Relaxed structures from a DFT study of CHCHN adsorbed on Al/Ni-terminated NiAl(110)

They can include metastable forms and reference structures, such as a clean host or a free molecule. Learned potentials proposed many of the starting structures, and made any amorphous part.

A slab (Al32C2H2NNi32), relaxed in rev-vdW-DF2 with the first 32 atoms held:
69
Lattice="9.9787 0 0 -3.3262 9.408 0 0 0 22.5" pbc="T T F"
Ni 0 0 6
Al 2.495 0 6
Ni 4.989 0 6
Al 7.484 0 6
Al -0.832 2.352 6
Ni 1.663 2.352 6
Al 4.158 2.352 6
Ni 6.652 2.352 6
Ni -1.663 4.704 6
Al 0.832 4.704 6
Ni 3.326 4.704 6
Al 5.821 4.704 6
Al -2.495 7.056 6
Ni 0 7.056 6
Al 2.495 7.056 6
Ni 4.989 7.056 6
Al 0.832 1.176 8.037
Ni 3.326 1.176 8.037
Al 5.821 1.176 8.037
Ni 8.316 1.176 8.037
Ni 0 3.528 8.037
Al 2.495 3.528 8.037
Ni 4.989 3.528 8.037
Al 7.484 3.528 8.037
Al -0.832 5.88 8.037
Ni 1.663 5.88 8.037
Al 4.158 5.88 8.037
Ni 6.653 5.88 8.037
Ni -1.663 8.232 8.037
Al 0.832 8.232 8.037
Ni 3.326 8.232 8.037
Al 5.821 8.232 8.037
Ni 4.973 0.015 10.015
Al 7.481 0.005 10.036
Al -0.814 2.346 10.037
Ni 1.681 2.345 10.031
Ni 6.657 2.342 10.007
Al 4.159 2.353 10.039
Al 0.854 4.689 10.047
Ni -0.008 7.046 10.039
Al 2.49 7.054 10.028
Ni 4.967 7.069 10.027
Ni -1.67 4.721 10.077
Ni 3.36 4.721 10.068
Al 5.834 4.72 10.094
Al 7.479 7.053 10.075
Ni -3.311 9.368 10.067
Al -0.839 9.39 10.088
Ni 3.248 8.263 11.898
Ni 3.357 1.191 11.98
Ni 8.343 1.173 11.958
Ni 0.055 3.477 11.967
Ni 4.987 3.47 11.962
Ni 1.709 5.886 11.972
Al 7.529 3.417 12.139
Ni 6.862 5.697 12.11
Al -0.697 5.822 12.131
Ni -1.689 8.193 12.114
Al 0.831 8.242 12.139
Al 5.763 8.299 12.148
Al 0.867 1.151 12.168
Al 5.835 1.167 12.163
Al 2.526 3.525 12.189
Al 4.158 5.889 12.272
N 5.537 6.776 13.274
C -2.048 6.924 13.6
C 6.652 6.426 13.998
H -1.269 6.645 14.339
H 6.537 5.768 14.87

A slab (Al32C2H2NNi32), relaxed in rev-vdW-DF2 with the first 32 atoms held:
69
Lattice="9.9787 0 0 -3.3262 9.408 0 0 0 22.5" pbc="T T F"
Ni 0 0 6
Al 2.495 0 6
Ni 4.989 0 6
Al 7.484 0 6
Al -0.832 2.352 6
Ni 1.663 2.352 6
Al 4.158 2.352 6
Ni 6.652 2.352 6
Ni -1.663 4.704 6
Al 0.832 4.704 6
Ni 3.326 4.704 6
Al 5.821 4.704 6
Al -2.495 7.056 6
Ni 0 7.056 6
Al 2.495 7.056 6
Ni 4.989 7.056 6
Al 0.832 1.176 8.037
Ni 3.326 1.176 8.037
Al 5.821 1.176 8.037
Ni 8.316 1.176 8.037
Ni 0 3.528 8.037
Al 2.495 3.528 8.037
Ni 4.989 3.528 8.037
Al 7.484 3.528 8.037
Al -0.832 5.88 8.037
Ni 1.663 5.88 8.037
Al 4.158 5.88 8.037
Ni 6.653 5.88 8.037
Ni -1.663 8.232 8.037
Al 0.832 8.232 8.037
Ni 3.326 8.232 8.037
Al 5.821 8.232 8.037
Ni 6.657 2.338 10.028
Al 9.132 2.351 10.049
Ni -1.662 4.698 10.021
Al 0.838 4.708 10.006
Ni 3.345 4.7 10.001
Al 5.827 4.696 10.04
Al 2.513 7.054 10.044
Ni 4.998 7.051 10.009
Al 4.164 9.401 10.023
Ni 0.049 0.004 10.115
Ni 1.64 2.323 10.077
Al 4.158 2.347 10.055
Al -2.48 7.058 10.076
Ni 0.032 7.092 10.079
Al -0.826 9.4 10.103
Ni 1.641 9.388 10.08
Ni 0 3.616 11.942
Ni 1.694 5.834 11.907
Ni 3.396 1.217 12.035
Ni 8.238 1.156 11.958
Ni 5.002 3.549 11.974
Ni 6.615 5.839 11.968
Ni 3.356 8.237 11.957
Al 2.513 3.561 12.114
Al -0.833 5.874 12.105
Al 5.768 8.207 12.128
Al 5.814 1.186 12.171
Al 0.633 1.341 12.225
Al 7.485 3.526 12.169
Al 4.154 5.879 12.156
Ni -1.74 8.125 12.159
Al 0.968 8.182 12.306
N 1.991 0.537 13.19
C -0.349 7.852 13.773
C -1.299 8.868 14.024
H -0.335 7.013 14.483
H -2.042 8.806 14.832

A slab (Al32C2H2NNi32), relaxed in rev-vdW-DF2 with the first 32 atoms held:
69
Lattice="9.9787 0 0 -3.3262 9.408 0 0 0 22.5" pbc="T T F"
Ni 0 0 6
Al 2.495 0 6
Ni 4.989 0 6
Al 7.484 0 6
Al -0.832 2.352 6
Ni 1.663 2.352 6
Al 4.158 2.352 6
Ni 6.652 2.352 6
Ni -1.663 4.704 6
Al 0.832 4.704 6
Ni 3.326 4.704 6
Al 5.821 4.704 6
Al -2.495 7.056 6
Ni 0 7.056 6
Al 2.495 7.056 6
Ni 4.989 7.056 6
Al 0.832 1.176 8.037
Ni 3.326 1.176 8.037
Al 5.821 1.176 8.037
Ni 8.316 1.176 8.037
Ni 0 3.528 8.037
Al 2.495 3.528 8.037
Ni 4.989 3.528 8.037
Al 7.484 3.528 8.037
Al -0.832 5.88 8.037
Ni 1.663 5.88 8.037
Al 4.158 5.88 8.037
Ni 6.653 5.88 8.037
Ni -1.663 8.232 8.037
Al 0.832 8.232 8.037
Ni 3.326 8.232 8.037
Al 5.821 8.232 8.037
Ni 0.006 0.002 10.013
Al 2.508 0.015 10.021
Ni 4.995 0.008 10.018
Al 7.481 0.006 10.046
Al 4.167 2.349 10.035
Ni 3.304 4.706 10.041
Al 5.797 4.709 10.031
Ni 4.967 7.063 10.027
Al 7.457 7.067 10.024
Ni 1.64 2.387 10.067
Ni 6.681 2.389 10.085
Al 9.141 2.361 10.053
Al 0.811 4.715 10.091
Ni 8.29 4.694 10.087
Ni -0.025 7.036 10.069
Al 2.469 7.039 10.105
Ni 6.568 5.903 11.927
Ni -1.653 8.274 11.93
Ni 8.322 1.137 11.959
Ni 3.358 1.163 11.966
Ni 4.992 3.532 11.968
Ni 3.335 8.272 11.982
Al 0.882 1.098 12.125
Ni 0.085 3.325 12.075
Al 2.589 3.48 12.115
Al -1.005 6 12.117
Al 0.85 8.259 12.124
Al 5.826 1.185 12.158
Ni 1.716 5.829 12.151
Al 4.143 5.896 12.171
Al 5.82 8.238 12.157
Al 7.399 3.604 12.311
N 0.227 5.139 13.209
C 8.771 3.255 13.736
C -0.053 4.054 13.988
H 8.658 2.406 14.424
H 0.659 3.787 14.784

A slab (Al32C2H2NNi32), relaxed in rev-vdW-DF2 with the first 32 atoms held:
69
Lattice="9.9787 0 0 -3.3262 9.408 0 0 0 22.5" pbc="T T F"
Ni 0 0 6
Al 2.495 0 6
Ni 4.989 0 6
Al 7.484 0 6
Al -0.832 2.352 6
Ni 1.663 2.352 6
Al 4.158 2.352 6
Ni 6.652 2.352 6
Ni -1.663 4.704 6
Al 0.832 4.704 6
Ni 3.326 4.704 6
Al 5.821 4.704 6
Al -2.495 7.056 6
Ni 0 7.056 6
Al 2.495 7.056 6
Ni 4.989 7.056 6
Al 0.832 1.176 8.037
Ni 3.326 1.176 8.037
Al 5.821 1.176 8.037
Ni 8.316 1.176 8.037
Ni 0 3.528 8.037
Al 2.495 3.528 8.037
Ni 4.989 3.528 8.037
Al 7.484 3.528 8.037
Al -0.832 5.88 8.037
Ni 1.663 5.88 8.037
Al 4.158 5.88 8.037
Ni 6.653 5.88 8.037
Ni -1.663 8.232 8.037
Al 0.832 8.232 8.037
Ni 3.326 8.232 8.037
Al 5.821 8.232 8.037
Ni 4.99 0.019 10.026
Al -0.828 2.343 10.041
Ni 1.68 2.344 10.023
Al 4.157 2.349 10.033
Al 0.827 4.699 10.037
Ni 3.308 4.704 10.023
Al 5.807 4.697 10.037
Ni 8.307 4.689 10.045
Al 2.491 7.071 10.037
Al 7.481 0.016 10.055
Ni 6.665 2.392 10.077
Ni -0.023 7.045 10.068
Al -2.491 7.063 10.061
Ni 5.001 7.051 10.055
Ni -3.303 9.393 10.075
Al -0.839 9.395 10.091
Ni 0.032 3.492 11.925
Ni 4.943 3.508 11.944
Ni 1.641 5.903 11.942
Ni 6.479 5.937 11.938
Ni 3.345 1.216 11.979
Ni 8.308 1.208 11.993
Ni 3.293 8.267 11.98
Al 4.074 5.903 12.141
Ni -1.746 8.216 12.111
Al 0.835 8.273 12.117
Al 0.839 1.188 12.169
Al 5.816 1.201 12.19
Al 2.479 3.547 12.17
Al -0.794 5.867 12.18
Al 5.749 8.283 12.165
Al 7.501 3.511 12.331
N 7.619 5.133 13.273
C -1.421 7.285 13.814
C -1.825 6.009 14.201
H -0.884 7.84 14.594
H -1.6 5.617 15.204
